Relaxed surfaces of ScB4Li2Ag11 (P-3m1)

Miller indices refer to the conventional cell with roughly a = 3.0 Å, c = 33.8 Å. A slab's termination, or an adsorbate's site, needn't be the most stable one. Unless it was free, the lattice is the bulk crystal's, which may come from another functional.

A (0001) slab (11 Ag, 4 B, 2 Li and 1 Sc atoms), relaxed in PBEsol with the first 12 atoms held:
18
Lattice="2.967 0 0 -1.4835 2.5695 0 0 0 46.4207" pbc="T T F"
Ag 0 0 11.985
Ag 0 1.713 14.245
Ag 1.483 0.856 16.51
Ag 0 0 18.773
Ag 0 1.713 21.035
Ag 1.483 0.856 23.301
Ag 0 0 25.56
Ag 0 1.713 27.821
Ag 1.483 0.856 30.096
Li 0 0 32.417
B 1.483 0.856 33.932
B 0 1.713 33.936
Ag 0 1.713 7.458
Ag 1.483 0.856 9.715
Sc 0 0 35.674
B 1.483 0.856 37.441
B 0 1.713 37.441
Li 0 0 38.835
